Relaxed structures from a DFT study of these cases:
- N on O's site with added H near the interface of amorphous Al2O3 on bixbyite In2O3(001)
- N on O's site near the interface of amorphous Al2O3 on bixbyite In2O3(001)

They can include metastable forms and reference structures, such as a clean host or a free molecule. Learned potentials proposed many of the starting structures, and made any amorphous part.

A periodic cell (Al44HIn48NO137, charge +2), relaxed in r2SCAN:
231
Lattice="10.1571 0 0 0 10.1571 0 0 0 26.5713" pbc="T T T"
O 6.665 4.124 0.056
O 2.092 4.546 0.179
O 3.908 9.391 0.327
In 0.157 4.963 1.036
In 2.65 7.747 0.959
In 0.216 9.805 1.078
In 7.934 2.713 1.15
In 2.753 2.771 1.202
In 5.306 5.423 1.192
In 7.622 7.731 1.179
In 5.291 0.532 1.274
O 9.328 1.242 2.077
O 1.212 6.425 2.121
O 6.332 9.091 2.141
O 4.244 3.998 2.206
O 4 6.772 2.313
O 1.73 9.147 2.411
O 3.679 1.318 2.542
O 8.798 4.16 2.471
O 6.766 6.307 2.503
O 9.09 8.655 2.476
O 6.528 1.744 2.605
O 1.396 3.639 2.598
In 7.844 0.128 3.335
In 2.682 5.235 3.309
In 10.011 2.694 3.672
In 5.522 7.746 3.665
In 0.497 7.756 3.659
In 4.942 2.671 3.763
In 2.675 0.155 3.99
In 7.805 5.232 4.044
O 4.016 8.726 4.744
O 1.372 1.727 4.812
O 6.462 3.688 4.817
O 9.115 6.817 4.796
O 6.801 9.197 4.849
O 8.768 1.288 4.854
O 3.675 4.143 4.888
O 1.745 6.359 4.864
O 9.231 4.044 5.245
O 6.337 6.447 5.227
O 1.263 9.124 5.203
O 4.11 1.342 5.272
In 0.169 0.514 6.213
In 2.705 2.72 6.22
In 7.797 2.714 6.218
In 5.237 4.915 6.229
In 0.168 5.6 6.218
In 2.686 7.792 6.206
In 7.768 7.792 6.205
In 5.244 9.977 6.199
O 6.353 1.381 7.168
O 1.286 4.07 7.202
O 4.116 6.46 7.185
O 9.198 9.139 7.169
O 3.652 9.226 7.537
O 1.727 1.304 7.57
O 9.13 1.75 7.633
O 6.819 4.147 7.552
O 8.749 6.382 7.554
O 1.351 6.841 7.638
O 6.425 8.768 7.621
O 4.038 3.689 7.661
In 7.767 0.188 8.383
In 2.7 5.274 8.417
In 0.506 2.733 8.744
In 4.872 7.82 8.738
In 5.593 2.732 8.752
In 9.966 7.811 8.75
In 2.688 0.194 9.09
In 7.781 5.276 9.084
O 6.426 6.855 9.834
O 6.819 1.317 9.931
O 4.032 1.773 9.907
O 9.137 3.705 9.865
O 1.337 8.79 9.895
O 8.732 9.246 9.93
O 1.722 4.178 9.985
O 3.643 6.418 9.956
O 1.262 1.409 10.344
O 6.373 4.095 10.309
O 9.208 6.474 10.34
O 4.091 9.186 10.318
In 5.221 0.568 11.275
In 2.692 2.75 11.297
In 7.809 2.755 11.258
In 0.164 4.923 11.299
In 5.254 5.65 11.261
In 7.735 7.822 11.259
In 2.69 7.855 11.297
In 0.119 10.046 11.275
O 4.135 4.099 12.188
O 6.292 9.169 12.207
O 9.197 1.414 12.386
O 1.269 6.454 12.355
O 6.446 1.843 12.616
O 8.788 4.161 12.637
O 6.805 6.398 12.623
O 9.085 8.821 12.636
O 4.023 6.895 12.681
O 1.649 9.261 12.676
O 3.644 1.425 12.784
O 1.414 3.668 12.806
In 7.677 0.187 13.392
In 2.767 5.296 13.446
In 0.389 7.779 13.733
In 4.974 2.84 13.772
In 10 2.771 13.906
In 5.536 7.774 13.889
In 2.587 0.269 14.176
In 7.918 5.339 14.162
O 8.977 7.018 14.845
O 4.121 4.454 14.893
O 6.983 9.043 14.859
N 4.132 9.103 14.92
O 6.715 3.654 15.027
H 2.559 8.279 15.04
O 0.95 1.269 15.102
O 8.552 1.277 15.213
O 5.67 1.366 15.217
O 2.099 6.03 15.348
O 6.261 6.306 15.333
O 9.371 4.165 15.359
O 1.643 8.468 15.387
Al 7.128 2.108 15.805
Al 7.983 8.071 15.876
Al 4.713 0.232 16.136
Al 5.896 4.791 16.149
Al 9.855 0.506 16.196
Al 3.104 4.848 16.347
O 3.267 1.184 16.412
O 1.638 3.782 16.451
O 9.272 9.076 16.703
Al 0.09 4.732 16.753
Al 1.718 7.147 16.767
Al 1.896 2.087 16.941
O 4.635 4.045 17.201
O 0.114 6.46 17.246
O 7.406 4.883 17.348
O 7.199 7.738 17.417
O 5.648 9.982 17.535
O 0.494 1.188 17.636
O 7.287 2.103 17.565
O 2.995 6.125 17.671
O 1.398 8.484 17.992
Al 9.8 8.12 18.29
Al 7.969 3.53 18.412
O 9.765 3.957 18.383
Al 7.482 6.309 18.363
Al 5.869 8.415 18.498
O 2.397 2.825 18.613
Al 6.488 0.873 18.741
Al 4.134 3.231 18.66
O 4.15 8.201 18.886
O 5.958 6.521 19.204
Al 3.769 6.416 19.341
Al 2.544 8.747 19.279
Al 0.657 0.715 19.366
O 4.964 1.812 19.405
O 8.78 6.936 19.443
Al 1.047 3.605 19.532
O 6.751 9.435 19.631
O 9.642 9.52 19.571
O 6.886 3.944 19.724
O 2.363 0.265 19.779
O 4.191 4.595 19.759
O 7.67 1.46 20.039
O 2.195 7.258 20.151
O 0.242 2.193 20.276
Al 5.887 5.31 20.609
O 1.793 4.725 20.678
Al 8.169 9.871 20.677
Al 3.917 1 20.797
Al 6.49 2.579 20.934
O 4.414 6.409 21.189
Al 8.485 6.818 21.245
Al 3.613 4.198 21.522
Al 1.524 6.322 21.479
O 3.074 2.42 21.555
O 5.542 1.222 21.749
Al 9.296 2.296 21.707
O 7.217 5.737 21.739
O 5.426 3.944 21.803
O 7.859 8.405 21.809
O 3.709 9.505 21.774
O 9.134 0.543 22.048
O 9.969 6.164 21.982
O 7.769 3.006 22.104
Al 3.98 7.753 22.21
O 0.196 3.397 22.654
O 2.346 7.307 22.767
Al 1.888 2.798 22.949
O 1.453 0.932 22.969
Al 6.854 4.232 23.094
O 2.819 4.466 23.097
Al 2.909 10.146 23.209
Al 10.129 0.041 23.423
Al 9.889 4.987 23.408
Al 6.959 8.325 23.369
Al 5.71 1.178 23.491
O 5.214 7.818 23.521
O 0.07 8.529 23.949
O 6.901 10.037 24.012
O 4.092 0.892 24.138
O 8.335 4.702 24.148
O 6.153 2.733 24.156
O 5.969 5.374 24.219
O 0.865 5.815 24.514
O 7.89 7.329 24.461
Al 1.72 7.628 24.504
O 2.507 9.269 24.63
O 1.747 2.993 24.719
O 9.49 1.03 24.812
Al 4.883 6.603 24.901
Al 2.456 4.787 24.969
O 3.157 6.729 25.308
Al 7.914 0.37 25.41
Al 7.436 5.711 25.373
Al 9.406 7.752 25.406
Al 0.5 2.172 25.617
O 4.238 4.511 25.618
Al 5.419 3.149 25.692
Al 3.236 0.399 25.756
O 6.03 6.799 26.308
O 0.879 8.014 26.297
O 8.591 9.148 26.325
O 6.918 1.286 26.48
O 4.272 1.93 26.462
O 1.613 1.079 26.568
O 9.665 3.234 26.557
O 8.798 6.322 26.553

A periodic cell (Al44HIn48NO137, charge +3, net moment 1 μB), relaxed in r2SCAN:
231
Lattice="10.1571 0 0 0 10.1571 0 0 0 26.5713" pbc="T T T"
O 6.721 4.123 0.061
O 2.141 4.538 0.17
O 3.911 9.335 0.318
In 0.2 4.941 1.013
In 2.642 7.723 0.99
In 0.226 9.797 1.078
In 7.968 2.712 1.176
In 2.768 2.761 1.185
In 5.318 5.396 1.178
In 7.641 7.709 1.186
In 5.267 0.488 1.301
O 9.332 1.225 2.075
O 1.224 6.408 2.121
O 6.343 9.069 2.135
O 4.272 3.967 2.197
O 4.012 6.74 2.311
O 1.731 9.132 2.414
O 3.674 1.295 2.545
O 8.831 4.153 2.479
O 6.774 6.284 2.497
O 9.102 8.64 2.471
O 6.535 1.713 2.585
O 1.417 3.615 2.594
In 7.852 0.106 3.334
In 2.696 5.207 3.304
In 10.03 2.682 3.673
In 0.501 7.731 3.658
In 5.528 7.714 3.658
In 4.95 2.643 3.758
In 2.676 0.132 3.995
In 7.812 5.207 4.037
O 4.021 8.696 4.738
O 8.776 1.265 4.848
O 1.376 1.7 4.815
O 6.47 3.658 4.808
O 9.119 6.792 4.788
O 6.804 9.17 4.839
O 3.683 4.114 4.886
O 1.752 6.329 4.859
O 9.235 4.016 5.247
O 6.338 6.417 5.223
O 1.268 9.096 5.204
O 4.116 1.315 5.27
In 0.172 0.487 6.205
In 2.708 2.691 6.214
In 7.8 2.684 6.206
In 5.24 4.884 6.22
In 0.174 5.57 6.204
In 2.692 7.757 6.195
In 7.768 7.763 6.191
In 5.246 9.944 6.187
O 6.351 1.35 7.161
O 1.287 4.039 7.197
O 4.117 6.423 7.191
O 9.196 9.112 7.152
O 6.813 4.108 7.543
O 8.75 6.351 7.538
O 3.654 9.194 7.531
O 1.728 1.276 7.57
O 9.127 1.721 7.629
O 1.357 6.808 7.63
O 6.426 8.736 7.613
O 4.036 3.652 7.665
In 7.764 0.16 8.362
In 2.696 5.24 8.409
In 0.502 2.707 8.732
In 5.585 2.687 8.737
In 4.869 7.79 8.723
In 9.969 7.785 8.715
In 2.684 0.155 9.077
In 7.782 5.237 9.055
O 6.419 6.812 9.815
O 6.803 1.268 9.928
O 4.024 1.732 9.937
O 9.128 3.672 9.863
O 1.331 8.755 9.877
O 8.731 9.221 9.905
O 1.724 4.148 9.982
O 3.629 6.382 9.972
O 1.253 1.372 10.335
O 6.367 4.051 10.288
O 9.207 6.45 10.309
O 4.093 9.147 10.312
In 7.785 2.711 11.241
In 5.246 5.592 11.214
In 7.741 7.797 11.205
In 5.215 0.523 11.274
In 2.669 2.688 11.293
In 0.144 4.913 11.267
In 2.677 7.833 11.289
In 0.109 10.01 11.251
O 4.143 4.035 12.18
O 6.279 9.115 12.21
O 9.18 1.391 12.369
O 1.213 6.447 12.419
O 6.412 1.803 12.622
O 8.739 4.158 12.62
O 6.816 6.348 12.569
O 9.059 8.792 12.607
O 1.699 9.241 12.629
O 1.359 3.655 12.732
O 4.004 6.851 12.7
O 3.589 1.364 12.904
In 2.716 5.231 13.32
In 7.672 0.14 13.383
In 4.943 2.814 13.804
In 5.607 7.661 13.795
In 0.368 7.863 13.807
In 9.914 2.819 13.865
In 7.908 5.359 14.142
In 2.321 0.353 14.226
O 3.818 4.402 14.853
O 8.899 7.065 14.897
O 6.865 8.997 14.876
H 2.887 7.419 14.961
N 4.188 8.986 15.045
O 6.708 3.595 15.051
O 8.575 1.137 15.185
O 5.676 1.334 15.214
O 0.944 1.705 15.172
O 2.158 6.825 15.23
O 0.907 9.302 15.248
O 6.152 6.166 15.28
O 9.323 4.22 15.355
Al 7.179 2.022 15.779
Al 7.928 8.122 15.945
Al 9.996 0.317 16.106
Al 4.668 0.32 16.17
O 3.186 1.214 16.281
Al 6.088 4.737 16.266
O 1.609 4.029 16.451
Al 3.224 4.754 16.458
Al 1.786 2.193 16.785
Al 10.129 4.746 16.802
O 9.068 9.104 16.929
Al 1.732 7.126 16.978
O 4.717 3.994 17.184
O 0.144 6.452 17.267
O 7.505 4.875 17.409
O 7.005 7.637 17.363
O 7.277 2.103 17.542
O 5.582 10.003 17.55
O 0.526 1.153 17.587
O 3.07 6.114 17.627
O 1.41 8.531 17.987
O 9.767 3.926 18.408
Al 7.446 6.319 18.409
Al 9.766 8.204 18.356
O 2.406 2.873 18.498
Al 7.994 3.453 18.484
Al 5.842 8.437 18.492
Al 6.507 0.876 18.723
Al 4.153 3.203 18.673
O 4.14 8.198 18.897
O 5.917 6.495 19.242
Al 0.697 0.745 19.321
Al 2.549 8.762 19.327
O 4.97 1.792 19.394
Al 3.825 6.412 19.375
O 8.752 6.99 19.432
Al 1.08 3.599 19.52
O 6.812 9.437 19.577
O 9.713 9.543 19.638
O 6.866 3.942 19.724
O 4.193 4.579 19.747
O 2.398 0.291 19.761
O 7.692 1.495 19.997
O 2.18 7.226 20.101
O 0.275 2.196 20.267
Al 5.895 5.294 20.646
O 1.811 4.716 20.667
Al 8.201 9.893 20.68
Al 3.931 0.991 20.798
Al 6.506 2.581 20.946
O 4.391 6.38 21.212
Al 8.487 6.831 21.259
O 3.085 2.413 21.535
Al 3.617 4.192 21.528
Al 1.526 6.309 21.468
O 5.569 1.2 21.728
Al 9.329 2.312 21.715
O 7.215 5.759 21.744
O 5.431 3.93 21.812
O 7.873 8.426 21.798
O 3.706 9.485 21.75
O 9.97 6.153 21.962
O 9.125 0.569 22.054
O 7.795 3.031 22.083
Al 3.984 7.741 22.228
O 0.223 3.402 22.656
O 2.337 7.306 22.738
O 1.46 0.917 22.962
Al 1.908 2.786 22.96
Al 6.851 4.211 23.128
O 2.834 4.445 23.096
Al 2.906 10.122 23.2
Al 10.126 0.041 23.422
Al 9.893 4.983 23.413
Al 6.991 8.336 23.366
Al 5.715 1.154 23.475
O 5.244 7.838 23.5
O 0.07 8.529 23.945
O 6.913 10.036 24.012
O 4.098 0.87 24.117
O 6.189 2.7 24.133
O 8.334 4.699 24.146
O 5.933 5.342 24.259
O 0.881 5.805 24.5
O 7.89 7.32 24.458
Al 1.728 7.587 24.5
O 2.541 9.219 24.612
O 1.767 2.972 24.722
O 9.492 1.037 24.803
Al 4.936 6.668 24.884
Al 2.498 4.769 24.967
O 3.205 6.643 25.24
Al 7.913 0.401 25.409
Al 7.441 5.687 25.392
Al 9.405 7.76 25.405
Al 0.515 2.159 25.619
O 4.314 4.356 25.614
Al 3.243 0.357 25.753
Al 5.564 2.983 25.753
O 6.043 6.8 26.315
O 0.899 7.988 26.28
O 8.586 9.171 26.325
O 6.873 1.377 26.414
O 4.279 1.857 26.471
O 8.813 6.323 26.546
O 1.619 1.041 26.552
O 9.679 3.213 26.56

A periodic cell (Al44HIn48NO137, charge +2, net moment 2 μB), relaxed in r2SCAN:
231
Lattice="10.1571 0 0 0 10.1571 0 0 0 26.5713" pbc="T T T"
O 6.704 4.129 0.06
O 2.125 4.541 0.167
O 3.901 9.348 0.318
In 0.186 4.947 1.009
In 2.635 7.726 0.979
In 0.216 9.799 1.073
In 7.956 2.715 1.171
In 2.755 2.766 1.185
In 5.303 5.403 1.174
In 7.626 7.715 1.183
In 5.261 0.498 1.296
O 9.321 1.227 2.072
O 1.215 6.41 2.119
O 6.33 9.073 2.135
O 4.261 3.973 2.197
O 4 6.745 2.309
O 1.722 9.134 2.411
O 3.666 1.299 2.544
O 8.819 4.154 2.478
O 6.763 6.286 2.496
O 9.091 8.641 2.47
O 6.526 1.717 2.586
O 1.405 3.619 2.594
In 7.842 0.107 3.335
In 2.686 5.208 3.306
In 10.021 2.681 3.675
In 0.491 7.731 3.659
In 5.521 7.715 3.662
In 4.94 2.645 3.76
In 2.67 0.13 3.995
In 7.802 5.207 4.04
O 4.011 8.693 4.739
O 8.769 1.264 4.848
O 1.369 1.698 4.813
O 6.463 3.656 4.809
O 9.111 6.79 4.79
O 6.797 9.166 4.84
O 3.674 4.112 4.885
O 1.741 6.328 4.858
O 9.227 4.015 5.247
O 6.33 6.415 5.224
O 1.261 9.092 5.202
O 4.11 1.31 5.269
In 0.164 0.481 6.211
In 2.703 2.685 6.221
In 7.793 2.682 6.215
In 5.234 4.88 6.23
In 0.166 5.566 6.214
In 2.683 7.752 6.204
In 7.761 7.76 6.201
In 5.239 9.941 6.197
O 6.348 1.345 7.162
O 1.282 4.032 7.199
O 4.109 6.419 7.192
O 9.19 9.104 7.159
O 6.81 4.107 7.545
O 8.741 6.344 7.543
O 3.647 9.185 7.53
O 1.724 1.264 7.564
O 9.123 1.714 7.629
O 1.347 6.8 7.634
O 6.415 8.73 7.615
O 4.035 3.65 7.662
In 7.757 0.154 8.378
In 2.692 5.229 8.425
In 0.501 2.695 8.742
In 4.862 7.782 8.74
In 9.956 7.77 8.739
In 5.584 2.687 8.754
In 2.677 0.14 9.082
In 7.776 5.232 9.074
O 6.415 6.811 9.822
O 6.801 1.269 9.932
O 4.02 1.713 9.902
O 9.123 3.656 9.863
O 1.327 8.737 9.884
O 8.719 9.202 9.911
O 1.718 4.127 9.986
O 3.632 6.369 9.972
O 1.248 1.35 10.325
O 6.374 4.054 10.294
O 9.197 6.431 10.327
O 4.079 9.136 10.318
In 7.717 7.789 11.242
In 5.2 0.526 11.295
In 2.678 2.654 11.297
In 7.789 2.707 11.263
In 0.131 4.875 11.29
In 5.259 5.598 11.255
In 2.675 7.809 11.299
In 0.097 10 11.258
O 4.159 4.005 12.146
O 6.269 9.124 12.218
O 9.186 1.372 12.372
O 1.217 6.408 12.405
O 6.424 1.81 12.623
O 8.759 4.115 12.649
O 6.805 6.362 12.602
O 9.059 8.78 12.61
O 1.639 9.197 12.643
O 1.358 3.606 12.736
O 4.005 6.841 12.703
O 3.621 1.335 12.825
In 2.738 5.175 13.284
In 7.668 0.144 13.401
In 4.94 2.765 13.832
In 0.344 7.807 13.772
In 9.973 2.73 13.923
In 5.563 7.726 13.888
In 2.525 0.125 14.214
In 7.899 5.32 14.152
O 3.835 4.337 14.818
O 8.932 7.001 14.899
H 3.017 7.199 14.894
O 6.987 8.979 14.856
N 4.122 9.064 14.995
O 1.091 1.457 15.124
O 6.723 3.571 15.076
O 8.684 1.141 15.201
O 5.763 1.263 15.19
O 2.33 6.573 15.205
O 6.146 6.157 15.273
O 9.364 4.175 15.367
O 1.092 8.932 15.471
Al 7.241 1.996 15.786
Al 7.984 8.1 15.946
Al 10.132 0.217 16.121
Al 4.709 0.272 16.167
Al 6.068 4.736 16.258
O 1.642 4.009 16.417
Al 3.176 4.94 16.361
O 3.363 1.337 16.46
Al 1.876 2.188 16.786
Al 0.036 4.788 16.783
Al 1.663 7.409 16.76
O 9.108 9.097 16.936
O 4.662 4.126 17.168
O 0.18 6.518 17.208
O 7.497 4.891 17.39
O 7.04 7.648 17.361
O 0.579 1.156 17.565
O 7.302 2.109 17.551
O 2.998 6.265 17.594
O 5.63 9.992 17.562
O 1.389 8.602 18.062
O 9.776 3.984 18.398
Al 7.461 6.325 18.4
Al 9.781 8.202 18.391
O 2.376 2.898 18.531
Al 8.005 3.492 18.454
Al 5.857 8.431 18.508
Al 4.122 3.231 18.601
Al 6.512 0.883 18.726
O 4.152 8.226 18.954
Al 0.705 0.76 19.306
Al 3.741 6.43 19.323
O 5.951 6.537 19.253
O 4.981 1.851 19.392
O 8.77 6.983 19.441
Al 2.558 8.791 19.358
Al 1.064 3.626 19.516
O 6.814 9.444 19.601
O 6.887 3.972 19.714
O 4.176 4.606 19.707
O 9.7 9.571 19.652
O 2.403 0.326 19.787
O 7.684 1.502 20.02
O 2.16 7.266 20.139
O 0.25 2.214 20.25
Al 5.871 5.318 20.614
O 1.796 4.743 20.673
Al 8.195 9.908 20.685
Al 3.914 1.033 20.78
Al 6.477 2.603 20.916
O 4.355 6.368 21.203
Al 8.467 6.834 21.258
O 3.069 2.445 21.539
Al 3.596 4.237 21.501
Al 1.507 6.329 21.479
O 5.543 1.222 21.722
Al 9.293 2.324 21.687
O 5.409 3.95 21.786
O 7.185 5.772 21.752
O 7.872 8.432 21.808
O 3.698 9.496 21.754
O 9.951 6.164 21.975
O 9.109 0.586 22.067
O 7.765 3.046 22.075
Al 3.965 7.747 22.202
O 0.197 3.406 22.647
O 2.326 7.317 22.757
Al 1.891 2.805 22.942
O 1.454 0.929 22.965
Al 6.828 4.237 23.098
O 2.816 4.469 23.093
Al 2.901 10.133 23.197
Al 10.118 0.057 23.42
Al 9.876 4.987 23.41
Al 6.972 8.344 23.358
Al 5.702 1.172 23.462
O 5.224 7.842 23.49
O 0.056 8.543 23.949
O 6.896 10.045 24.008
O 4.092 0.876 24.123
O 6.169 2.717 24.127
O 8.313 4.712 24.141
O 5.912 5.353 24.257
O 0.86 5.814 24.508
O 7.868 7.333 24.461
Al 1.714 7.605 24.501
O 2.523 9.238 24.617
O 1.75 2.986 24.712
O 9.483 1.04 24.811
Al 4.914 6.681 24.878
Al 2.477 4.777 24.959
O 3.185 6.666 25.263
Al 7.899 0.404 25.402
Al 7.422 5.697 25.383
Al 9.388 7.767 25.4
Al 0.504 2.169 25.613
O 4.295 4.377 25.611
Al 3.235 0.369 25.749
Al 5.542 3.003 25.741
O 6.024 6.808 26.312
O 0.879 8.002 26.286
O 8.568 9.175 26.325
O 6.865 1.378 26.415
O 4.269 1.873 26.471
O 8.796 6.329 26.544
O 1.611 1.057 26.554
O 9.666 3.219 26.557

A periodic cell (Al44HIn48NO137, charge +2), relaxed in r2SCAN:
231
Lattice="10.1571 0 0 0 10.1571 0 0 0 26.5713" pbc="T T T"
O 6.67 4.129 0.046
O 2.198 4.523 0.144
O 3.905 9.36 0.302
In 0.174 4.951 1.013
In 2.637 7.734 0.954
In 0.206 9.791 1.063
In 2.757 2.727 1.202
In 7.944 2.713 1.153
In 5.3 5.412 1.195
In 7.619 7.719 1.184
In 5.277 0.505 1.276
O 9.322 1.234 2.052
O 1.216 6.403 2.089
O 6.326 9.077 2.134
O 4.252 3.967 2.192
O 3.992 6.753 2.304
O 1.723 9.13 2.396
O 3.678 1.287 2.539
O 8.809 4.157 2.458
O 6.762 6.291 2.496
O 9.09 8.645 2.465
O 6.528 1.726 2.582
O 1.391 3.63 2.554
In 7.842 0.115 3.335
In 2.69 5.212 3.304
In 10.014 2.683 3.666
In 0.495 7.738 3.653
In 5.522 7.727 3.671
In 4.947 2.648 3.765
In 2.674 0.13 3.994
In 7.805 5.215 4.043
O 4.011 8.703 4.735
O 8.774 1.274 4.838
O 1.376 1.714 4.793
O 6.468 3.665 4.805
O 1.742 6.342 4.838
O 9.114 6.8 4.78
O 6.799 9.176 4.837
O 3.676 4.119 4.874
O 9.234 4.025 5.23
O 6.338 6.424 5.219
O 1.262 9.105 5.192
O 4.112 1.318 5.262
In 0.171 0.496 6.213
In 2.706 2.696 6.222
In 7.8 2.695 6.222
In 5.24 4.892 6.232
In 0.168 5.577 6.215
In 2.687 7.767 6.207
In 7.769 7.772 6.204
In 5.244 9.956 6.204
O 6.356 1.36 7.158
O 1.287 4.044 7.189
O 4.114 6.434 7.175
O 9.197 9.118 7.153
O 6.82 4.124 7.541
O 8.747 6.356 7.536
O 3.654 9.203 7.525
O 1.731 1.278 7.558
O 9.136 1.729 7.622
O 1.35 6.813 7.619
O 6.425 8.745 7.611
O 4.044 3.661 7.65
In 7.768 0.168 8.387
In 2.698 5.242 8.421
In 4.875 7.796 8.741
In 9.967 7.787 8.743
In 0.511 2.708 8.754
In 5.591 2.705 8.762
In 2.694 0.172 9.091
In 7.785 5.25 9.082
O 6.43 6.829 9.825
O 6.812 1.291 9.925
O 4.027 1.748 9.916
O 9.132 3.674 9.861
O 3.644 6.389 9.943
O 1.343 8.764 9.864
O 8.739 9.22 9.915
O 1.725 4.139 9.976
O 1.266 1.374 10.336
O 6.378 4.072 10.293
O 9.211 6.443 10.316
O 4.1 9.162 10.305
In 5.21 0.549 11.301
In 2.686 2.7 11.332
In 7.802 2.727 11.268
In 0.154 4.894 11.299
In 5.257 5.613 11.261
In 2.686 7.83 11.281
In 7.745 7.801 11.253
In 0.125 10.009 11.277
O 4.145 4.051 12.175
O 6.305 9.153 12.202
O 1.243 6.445 12.343
O 9.204 1.391 12.368
O 6.433 1.83 12.616
O 8.77 4.135 12.645
O 6.816 6.38 12.6
O 9.098 8.778 12.627
O 1.671 9.21 12.636
O 4.038 6.878 12.652
O 3.626 1.342 12.836
O 1.379 3.668 12.767
In 7.698 0.163 13.398
In 2.745 5.296 13.387
In 4.936 2.781 13.826
In 0.402 7.766 13.787
In 9.999 2.753 13.924
In 5.55 7.78 13.858
In 2.535 0.119 14.228
In 7.886 5.32 14.156
O 3.91 4.368 14.841
O 7.016 8.977 14.837
O 8.935 6.995 14.898
N 4.124 9.03 15.023
O 1.08 1.445 15.111
O 6.703 3.592 15.06
O 8.678 1.153 15.196
O 5.781 1.266 15.176
O 6.148 6.204 15.259
O 2.132 6.355 15.258
O 9.335 4.168 15.372
H 3.591 8.272 15.447
O 1.072 8.936 15.446
Al 7.24 2.023 15.776
Al 7.977 8.083 15.944
Al 10.116 0.204 16.104
Al 4.734 0.253 16.129
Al 5.966 4.751 16.207
Al 3.068 4.999 16.302
O 3.354 1.296 16.396
O 1.613 3.939 16.443
Al 1.624 7.335 16.693
Al 1.874 2.152 16.78
Al 0.037 4.785 16.766
O 9.095 9.083 16.927
O 4.607 4.139 17.168
O 0.1 6.517 17.25
O 7.421 4.891 17.362
O 7.013 7.65 17.355
O 7.296 2.107 17.547
O 0.573 1.126 17.554
O 2.959 6.25 17.621
O 5.62 9.995 17.555
O 1.378 8.562 18.01
Al 7.971 3.519 18.415
O 9.747 3.979 18.384
Al 7.425 6.315 18.381
Al 9.78 8.149 18.363
O 2.368 2.844 18.545
Al 5.837 8.433 18.5
Al 4.1 3.237 18.584
Al 6.51 0.88 18.715
O 4.139 8.218 18.949
Al 0.688 0.731 19.29
Al 3.725 6.419 19.306
O 5.927 6.527 19.256
Al 2.53 8.765 19.304
O 4.979 1.859 19.393
O 8.725 6.96 19.446
Al 1.039 3.601 19.487
O 6.795 9.436 19.595
O 9.69 9.533 19.641
O 6.882 3.966 19.718
O 4.156 4.594 19.71
O 2.388 0.293 19.774
O 7.675 1.479 20.034
O 2.142 7.266 20.142
O 0.232 2.189 20.235
Al 5.842 5.301 20.604
O 1.762 4.725 20.656
Al 8.184 9.877 20.669
Al 3.889 1.017 20.76
Al 6.443 2.581 20.896
O 4.33 6.353 21.205
Al 8.432 6.813 21.248
O 3.043 2.428 21.534
Al 3.566 4.223 21.478
Al 1.478 6.316 21.461
Al 9.246 2.296 21.644
O 5.511 1.208 21.72
O 5.38 3.933 21.782
O 7.151 5.747 21.77
O 7.839 8.409 21.807
O 3.681 9.487 21.763
O 9.921 6.149 21.974
O 9.088 0.561 22.061
O 7.725 3.014 22.078
Al 3.929 7.736 22.19
O 0.148 3.383 22.63
O 2.292 7.3 22.759
Al 1.847 2.793 22.91
O 1.429 0.923 22.965
Al 6.799 4.216 23.074
O 2.776 4.469 23.067
Al 2.884 10.136 23.19
Al 10.097 0.048 23.41
Al 9.839 4.966 23.395
Al 6.937 8.33 23.353
Al 5.682 1.167 23.456
O 5.19 7.819 23.494
O 0.028 8.531 23.947
O 6.871 10.035 24.008
O 4.074 0.873 24.125
O 6.13 2.718 24.131
O 8.271 4.701 24.137
O 5.864 5.332 24.254
O 0.825 5.788 24.512
O 7.835 7.316 24.46
Al 1.682 7.618 24.491
O 2.49 9.248 24.614
O 1.724 2.99 24.687
O 9.47 1.028 24.817
Al 2.437 4.775 24.902
Al 4.865 6.673 24.891
O 3.138 6.695 25.276
Al 7.884 0.385 25.397
Al 7.398 5.69 25.389
Al 9.361 7.755 25.394
Al 0.497 2.16 25.597
O 4.247 4.448 25.584
Al 3.227 0.373 25.735
Al 5.473 3.057 25.715
O 5.999 6.796 26.307
O 0.852 8.002 26.284
O 8.549 9.156 26.318
O 6.877 1.352 26.431
O 4.263 1.892 26.46
O 9.682 3.242 26.542
O 8.776 6.317 26.543
O 1.61 1.066 26.551
